Relaxed structures: Mg0.125Zn0.875O/ZnO on GaN(0001)

Each layer is strained to the substrate's lattice, and an alloy is one quasirandom cell.

A superlattice of the two layers (Mg3O48Zn45), relaxed in r2SCAN:
96
Lattice="6.364 0 0 -3.182 5.5114 0 0 0 31.7118" pbc="T T T"
O 3.182 1.838 0.65
O 0 1.853 0.654
O -1.578 4.588 0.653
O 1.578 4.588 0.653
Zn 1.584 0.916 1.321
Zn 4.78 0.916 1.321
Mg 0 3.677 1.319
Zn 3.182 3.684 1.315
O 1.589 0.92 3.287
O 4.775 0.92 3.287
O 0 3.674 3.269
O 3.182 3.677 3.284
Zn 0 1.844 3.974
Zn 3.182 1.84 3.962
Zn -1.586 4.591 3.966
Zn 1.586 4.591 3.966
O 0 1.839 5.938
O 3.182 1.839 5.928
O -1.59 4.593 5.93
O 1.59 4.593 5.93
Zn 1.595 0.917 6.614
Zn 4.769 0.917 6.614
Zn 0 3.679 6.62
Zn 3.182 3.675 6.613
O 1.58 0.922 8.578
O 4.784 0.922 8.578
O 0 3.657 8.585
O 3.182 3.675 8.576
Mg 0 1.829 9.242
Zn 3.182 1.829 9.245
Zn -1.586 4.596 9.253
Zn 1.586 4.596 9.253
O 3.182 1.837 11.213
O 0 1.857 11.193
O -1.578 4.588 11.219
O 1.578 4.588 11.219
Zn 1.577 0.921 11.885
Zn 4.787 0.921 11.885
Mg 0 3.673 11.888
Zn 3.182 3.683 11.884
O 0 3.675 13.837
O 1.588 0.919 13.851
O 4.776 0.919 13.851
O 3.182 3.676 13.852
Zn 0 1.843 14.539
Zn 3.182 1.837 14.525
Zn -1.587 4.591 14.535
Zn 1.587 4.591 14.535
O 0 1.837 16.499
O 3.182 1.836 16.491
O -1.591 4.592 16.497
O 1.59 4.592 16.497
Zn 1.593 0.918 17.174
Zn 4.771 0.918 17.174
Zn 0 3.675 17.177
Zn 3.182 3.672 17.173
O 1.591 0.918 19.138
O 4.773 0.918 19.138
O 0 3.674 19.14
O 3.182 3.673 19.137
Zn 0 1.836 19.82
Zn 3.182 1.837 19.82
Zn -1.592 4.592 19.82
Zn 1.592 4.592 19.82
O 0 1.836 21.785
O 3.182 1.836 21.785
O -1.591 4.592 21.785
O 1.591 4.592 21.785
Zn 1.591 0.918 22.468
Zn 4.773 0.918 22.468
Zn 0 3.673 22.468
Zn 3.182 3.673 22.468
O 1.591 0.918 24.432
O 4.773 0.918 24.432
O 0 3.674 24.432
O 3.182 3.674 24.432
Zn 0 1.837 25.112
Zn 3.182 1.836 25.112
Zn -1.591 4.592 25.112
Zn 1.591 4.592 25.112
O 0 1.838 27.075
O 3.182 1.838 27.074
O -1.591 4.593 27.075
O 1.591 4.593 27.075
Zn 1.591 0.919 27.753
Zn 4.773 0.919 27.753
Zn 0 3.675 27.756
Zn 3.182 3.675 27.754
O 1.591 0.92 29.716
O 4.773 0.92 29.716
O 0 3.676 29.722
O 3.182 3.676 29.719
Zn 0 1.835 30.403
Zn 3.182 1.838 30.398
Zn -1.593 4.597 30.401
Zn 1.593 4.597 30.401
